Relaxed point defects in LuLi3I6 (C2/m)

Each is one defect in a periodic cell, named by the atoms that it adds and removes. Nearby atoms may have rearranged, and its site needn't be the most stable one. Unless it was free, the lattice is the bulk crystal's, which may come from another functional.

One I vacancy (I29Li15Lu5, charge +1), loosely relaxed in r2SCAN+rVV10:
49
Lattice="-9.9138 0 6.8771 8.5476 -6.3901 6.8631 8.5476 6.3901 6.8631" pbc="T T T"
Li 2.614 -0.254 3.712
I 3.656 2.01 5.005
I 3.787 -2.208 5.21
I -7.494 -0.01 5.242
I -0.081 0.117 5.19
Lu -2.538 -0.029 6.873
Lu 4.881 0.008 6.888
I -5.029 -0.079 8.521
I 2.404 0.007 8.504
I 9.779 0.035 8.505
I 6.27 -6.157 8.564
I -1.369 -2.113 8.622
I -1.402 2.072 8.626
I 6.03 2.137 8.606
I 2.369 4.306 8.609
I 2.337 -4.311 8.656
I 6.044 -2.063 8.696
I 9.75 4.503 8.688
Li -3.828 1.804 10.228
Li -0.032 4.383 10.205
Li -0.08 -4.445 10.254
Li -3.784 -1.961 10.287
Li 3.579 -1.896 10.309
Li 11.068 -1.742 10.344
Li -0.102 0.005 10.284
Li 7.289 0.061 10.292
Li 3.608 1.927 10.294
Li 11.016 1.889 10.327
Li 7.304 4.522 10.321
Li 7.033 -4.247 10.633
I 8.637 -2.089 11.873
I 1.178 2.115 11.943
I 8.597 2.121 11.944
I -2.64 4.134 11.878
I 4.894 4.326 11.893
I -2.452 -4.314 11.988
I 1.145 -2.067 11.951
I 4.703 -4.317 12.068
I -2.601 -0.041 12.076
I 4.801 0.011 12.091
I 12.24 0.013 12.136
Lu -1.506 6.129 13.496
Lu 2.318 0.02 13.712
Lu 9.727 0.019 13.735
I 7.262 -0.044 15.372
I 3.399 -2.117 15.493
I 3.473 2.093 15.509
Li 4.7 0.015 17.056
Li 12.14 -0.01 17.135

One I vacancy (I29Li15Lu5, charge -1), loosely relaxed in r2SCAN+rVV10:
49
Lattice="-9.9138 0 6.8771 8.5476 -6.3901 6.8631 8.5476 6.3901 6.8631" pbc="T T T"
Li 2.166 0.383 3.213
I 3.742 -2.081 5.104
I 3.665 2.112 5.094
I -0.032 -0.028 5.271
Lu 4.831 0.024 6.843
Lu -2.527 0.06 6.892
Lu 8.718 -6.089 7.149
I 9.771 -0.125 8.5
I 6.13 -6.334 8.578
Li 10.263 -3.122 8.614
I 6.022 -2.068 8.643
I -4.952 0.049 8.58
I 2.403 -0.016 8.569
I 2.29 -4.306 8.651
I -1.393 -2.055 8.682
I -1.348 2.126 8.674
I 5.997 2.093 8.67
I 2.297 4.325 8.717
I 9.757 4.352 8.696
Li 7.684 -4.487 10.162
Li 3.618 -6.331 10.32
Li -0.099 -4.46 10.324
Li 3.637 -1.986 10.295
Li -0.117 0.044 10.319
Li 7.311 -0.033 10.317
Li 3.597 1.926 10.314
Li 7.317 4.495 10.306
Li -3.771 -1.867 10.394
Li 10.999 1.781 10.358
Li -3.769 2.089 10.402
Li -0.116 4.581 10.422
I 4.926 -4.261 11.94
I 8.582 2.066 11.939
I -2.462 -4.22 12.024
I 1.181 -2.067 11.959
I 8.524 -2.09 11.969
I 1.208 2.094 12.004
I 4.882 4.336 11.995
I -2.441 4.419 12.04
I 4.79 -0.003 12.1
I -2.579 0.087 12.115
I 1.156 -6.284 12.163
I 12.196 -0.001 12.153
Lu 9.732 -0.049 13.698
Lu 2.345 -0.011 13.783
I 7.278 0.029 15.415
I 3.391 -2.178 15.497
I 3.487 2.029 15.581
Li 4.703 -0.053 17.347

One I vacancy (I29Li15Lu5, atomic moments summing to 0.3 μB), loosely relaxed in r2SCAN+rVV10:
49
Lattice="-9.9138 0 6.8771 8.5476 -6.3901 6.8631 8.5476 6.3901 6.8631" pbc="T T T"
Li 2.389 -0.057 3.393
Li -4.963 -0.001 3.444
I 3.65 2.053 5.02
I 3.709 -2.096 5.085
I -0.065 0.016 5.179
I -7.426 0.044 5.268
Lu -2.522 0.01 6.866
Lu 4.842 0 6.851
Lu 8.594 -6.317 6.957
I -4.983 0.012 8.525
I 2.391 -0.01 8.508
I 9.788 -0.044 8.504
I 2.304 -4.318 8.636
I -1.375 -2.086 8.643
I 6.011 -2.091 8.626
I -1.362 2.089 8.639
I 5.989 2.084 8.618
I 2.294 4.295 8.666
I 9.706 4.263 8.656
Li 7.291 -4.494 10.238
Li -0.086 -4.468 10.314
Li -3.785 -1.916 10.304
Li 3.604 -1.932 10.294
Li 11.025 -1.872 10.329
Li -0.101 0.004 10.297
Li 7.281 0.006 10.274
Li 3.587 1.923 10.292
Li 10.969 1.925 10.286
Li -3.769 1.958 10.322
Li 7.273 4.486 10.282
Li -0.111 4.473 10.363
I 4.882 -4.291 11.939
I 8.578 -2.119 11.897
I 8.547 2.068 11.949
I -2.469 -4.265 12.011
I 1.189 -2.072 11.951
I 1.189 2.091 11.97
I -2.517 4.303 11.986
I 4.878 4.311 11.954
I -2.601 0.011 12.088
I 4.805 0 12.082
I 12.18 0.007 12.1
Lu 2.347 0.001 13.74
Lu 9.695 -0.022 13.729
I 7.251 -0.012 15.405
I 14.611 0.008 15.386
I 3.461 -2.113 15.509
I 3.501 2.059 15.536
Li 4.78 -0.028 17.199
